Relaxed crystal structures

Cu2ZnSnS4 (Pmn21), relaxed in r2SCAN+rVV10:
{"group": "Pmn2_1", "cell": {"a": 7.571, "b": 6.583, "c": 6.283}, "sites": [["Cu", "4b", 0.2507, 0.1685, 0], ["Zn", "2a", 0, 0.3341, 0.4948], ["Sn", "2a", 0, 0.6638, 0.9953], ["S", "2a", 0, 0.3168, 0.8661], ["S", "2a", 0, 0.6712, 0.3829], ["S", "4b", 0.2428, 0.1548, 0.3619]]}

ZnNb2S4 (Pmc21), relaxed in r2SCAN+rVV10:
{"group": "Pmc2_1", "cell": {"a": 3.364, "b": 5.779, "c": 13.418}, "sites": [["Nb", "2a", 0, -0.0126, 0.25], ["Nb", "2b", 0.5, 0.4963, 0.2497], ["S", "2a", 0, 0.3252, 0.3668], ["S", "2a", 0, 0.3234, 0.1366], ["S", "2b", 0.5, 0.8251, 0.3739], ["S", "2b", 0.5, 0.8277, 0.1336], ["Zn", "2a", 0, 0.6394, 0.4715]]}

Zn3Mo4S8Cl6 (P312), relaxed in r2SCAN+rVV10:
{"group": "P312", "cell": {"a": 6.288, "c": 12.528}, "sites": [["Zn", "1a", 0, 0, 0], ["Zn", "1c", "1/3", "2/3", 0], ["Zn", "1e", "2/3", "1/3", 0], ["Mo", "1b", 0, 0, 0.5], ["Mo", "3k", 0.4999, 0.5001, 0.5], ["S", "2h", "1/3", "2/3", 0.3747], ["S", "6l", 0.3334, 0.1661, 0.3752], ["Cl", "6l", 0.0008, 0.3342, 0.8942]]}

ZnP5S3 (P-1), relaxed in r2SCAN+rVV10:
{"group": "P-1", "cell": {"a": 6.416, "b": 5.95, "c": 12.225, "alpha": 91.52, "beta": 89.94, "gamma": 123.26}, "sites": [["Zn", "2i", 0.2799, 0.6056, 0.0586], ["P", "2i", -0.0384, -0.0303, 0.0892], ["S", "2i", 0.6542, -0.0233, 0.1222], ["S", "2i", 0.2637, 0.2744, 0.1662], ["S", "2i", 0.9088, 0.6025, 0.1159], ["P", "2i", 0.052, 0.1067, 0.5834], ["P", "2i", 0.5524, 0.1062, 0.5837], ["P", "2i", 0.4532, 0.4053, 0.5834], ["P", "2i", 0.9545, 0.4072, 0.5836]]}

Zn2P2S6 (P-1), no spin, relaxed in r2SCAN+rVV10:
{"group": "P-1", "cell": {"a": 6.145, "b": 6.082, "c": 6.757, "alpha": 93.4, "beta": 94.06, "gamma": 121.7}, "sites": [["Zn", "2i", 0.2957, 0.6037, 0.1138], ["P", "2i", -0.0183, -0.0151, 0.1631], ["S", "2i", 0.6692, -0.0046, 0.2242], ["S", "2i", 0.3082, 0.2953, 0.3015], ["S", "2i", 0.9367, 0.6316, 0.2087]]}

ZnP3S3 (P-1), relaxed in r2SCAN+rVV10:
{"group": "P-1", "cell": {"a": 6.353, "b": 6.01, "c": 18.932, "alpha": 91.85, "beta": 91.45, "gamma": 122.9}, "sites": [["Zn", "2i", 0.2482, 0.5742, 0.2158], ["Zn", "2i", 0.6799, 0.3658, 0.1384], ["P", "2i", 0.932, 0.9441, 0.2348], ["P", "2i", 0.9967, 0.9969, 0.1194], ["S", "2i", 0.6239, 0.9512, 0.2562], ["S", "2i", 0.2409, 0.2503, 0.2845], ["S", "2i", 0.8821, 0.5821, 0.2517], ["S", "2i", 0.3045, 0.9874, 0.0989], ["S", "2i", 0.6866, 0.6904, 0.0702], ["S", "2i", 0.0454, 0.3585, 0.1027], ["P", "2i", 0.0588, 0.1129, 0.5537], ["P", "2i", 0.5591, 0.1125, 0.5539], ["P", "2i", 0.4598, 0.4084, 0.5537], ["P", "2i", 0.961, 0.4103, 0.5538]]}

ZnP5S3 (P-1), relaxed in r2SCAN+rVV10:
{"group": "P-1", "cell": {"a": 5.773, "b": 20.964, "c": 12.237, "alpha": 89.03, "beta": 88.14, "gamma": 87.99}, "sites": [["Zn", "2i", 0.4973, 0.9186, -0.0006], ["Zn", "2i", 0.9985, 0.1681, -0.002], ["Zn", "2i", 0.4985, 0.4175, -0.0018], ["Zn", "2i", 0.9981, 0.6676, 0.003], ["P", "2i", 0.9908, 0.9988, 0.0898], ["P", "2i", 0.4911, 0.2491, 0.0879], ["P", "2i", 0.991, 0.4982, 0.0897], ["P", "2i", 0.4913, 0.7484, 0.0915], ["S", "2i", 0.3247, 0.1672, 0.1275], ["S", "2i", 0.8234, 0.4164, 0.1277], ["S", "2i", 0.3255, 0.6667, 0.1323], ["S", "2i", 0.8218, 0.9171, 0.1288], ["S", "2i", 0.3234, -0.0031, 0.1348], ["S", "2i", 0.8261, 0.2476, 0.13], ["S", "2i", 0.325, 0.4965, 0.1328], ["S", "2i", 0.8256, 0.7471, 0.1349], ["S", "2i", 0.8174, 0.0808, 0.1317], ["S", "2i", 0.3173, 0.331, 0.1298], ["S", "2i", 0.8179, 0.5801, 0.1333], ["S", "2i", 0.3185, 0.8309, 0.1321], ["P", "2i", 0.0533, 0.0096, 0.5855], ["P", "2i", 0.6741, 0.1333, 0.5833], ["P", "2i", 0.3021, 0.2584, 0.5801], ["P", "2i", 0.9297, 0.3838, 0.5869], ["P", "2i", 0.5509, 0.5085, 0.5859], ["P", "2i", 0.1761, 0.6343, 0.5845], ["P", "2i", 0.8045, 0.7596, 0.5912], ["P", "2i", 0.4305, 0.8843, 0.5885], ["P", "2i", 0.4358, 0.9899, 0.5861], ["P", "2i", 0.0577, 0.1151, 0.5832], ["P", "2i", 0.6837, 0.2388, 0.5861], ["P", "2i", 0.3126, 0.3635, 0.5844], ["P", "2i", 0.9359, 0.4894, 0.5859], ["P", "2i", 0.5584, 0.614, 0.5866], ["P", "2i", 0.1874, 0.7394, 0.5846], ["P", "2i", 0.8146, 0.8652, 0.589]]}

ZnP2S3 (P-1), relaxed in r2SCAN+rVV10:
{"group": "P-1", "cell": {"a": 6.287, "b": 6.046, "c": 32.403, "alpha": 92.3, "beta": 92.56, "gamma": 122.53}, "sites": [["Zn", "2i", 0.267, 0.5852, 0.1267], ["Zn", "2i", 0.6904, 0.3766, 0.0807], ["Zn", "2i", 0.2247, 0.5449, 0.3342], ["Zn", "2i", 0.6483, 0.3389, 0.2879], ["P", "2i", 0.9518, 0.9584, 0.1375], ["P", "2i", 0.0056, 0.0033, 0.0699], ["P", "2i", 0.9099, 0.92, 0.3448], ["P", "2i", 0.9639, 0.9651, 0.2773], ["S", "2i", 0.6428, 0.9681, 0.1498], ["S", "2i", 0.2681, 0.2666, 0.1662], ["S", "2i", 0.9048, 0.6004, 0.1471], ["S", "2i", 0.3146, 0.9936, 0.0576], ["S", "2i", 0.6892, 0.6952, 0.0412], ["S", "2i", 0.0526, 0.3613, 0.0602], ["S", "2i", 0.6004, 0.9273, 0.3575], ["S", "2i", 0.2245, 0.2274, 0.374], ["S", "2i", 0.8617, 0.5613, 0.3545], ["S", "2i", 0.273, 0.9554, 0.265], ["S", "2i", 0.6478, 0.6575, 0.2484], ["S", "2i", 0.011, 0.3234, 0.2677], ["P", "2i", 0.0641, 0.1179, 0.5314], ["P", "2i", 0.5644, 0.1175, 0.5315], ["P", "2i", 0.4651, 0.4116, 0.5313], ["P", "2i", 0.9663, 0.4134, 0.5314]]}

ZnP2S3 (P-1), relaxed in r2SCAN+rVV10:
{"group": "P-1", "cell": {"a": 6.138, "b": 5.919, "c": 31.532, "alpha": 90.17, "beta": 90.17, "gamma": 121.14}, "sites": [["Zn", "2i", 0.1565, 0.6635, 0.1022], ["Zn", "2i", 0.4974, 0.344, 0.1022], ["Zn", "2i", 0.812, 0.6699, 0.3069], ["Zn", "2i", 0.151, 0.3499, 0.3061], ["P", "2i", 0.8245, 0.005, 0.137], ["P", "2i", 0.8294, 0.0025, 0.0674], ["P", "2i", 0.4768, 0.0112, 0.3413], ["P", "2i", 0.4832, 0.0098, 0.2718], ["S", "2i", 0.4996, 0.0057, 0.1513], ["S", "2i", 0.1528, 0.3395, 0.1533], ["S", "2i", 0.819, 0.6714, 0.1534], ["S", "2i", 0.1543, 0.0018, 0.053], ["S", "2i", 0.5011, 0.668, 0.0511], ["S", "2i", 0.8349, 0.3361, 0.051], ["S", "2i", 0.1524, 0.0117, 0.3558], ["S", "2i", 0.8043, 0.3439, 0.3582], ["S", "2i", 0.4701, 0.6763, 0.3574], ["S", "2i", 0.8081, 0.0089, 0.2575], ["S", "2i", 0.1548, 0.6759, 0.2553], ["S", "2i", 0.4898, 0.3443, 0.2555], ["P", "2i", 0.052, 0.1014, 0.5324], ["P", "2i", 0.5514, 0.1017, 0.5323], ["P", "2i", 0.4509, 0.4021, 0.5323], ["P", "2i", 0.9506, 0.4003, 0.5324]]}

ZnP2S3 (P3), relaxed in r2SCAN+rVV10:
{"group": "P3", "cell": {"a": 5.936, "c": 18.001}, "sites": [["Zn", "1b", "1/3", "2/3", 0], ["Zn", "1c", "2/3", "1/3", 0.0015], ["P", "1a", 0, 0, 0.062], ["P", "1a", 0, 0, 0.9401], ["S", "3d", 0.6681, -0.0006, 0.0897], ["S", "3d", 0.3319, 0.002, 0.912], ["Zn", "1a", 0, 0, 0.3588], ["Zn", "1c", "2/3", "1/3", 0.3592], ["P", "1b", "1/3", "2/3", 0.42], ["P", "1b", "1/3", "2/3", 0.298], ["S", "3d", 0.002, 0.6669, 0.4478], ["S", "3d", 0.6644, 0.666, 0.2702], ["P", "3d", 0.5471, 0.6676, 0.6392], ["P", "1b", "1/3", "2/3", 0.7387]]}
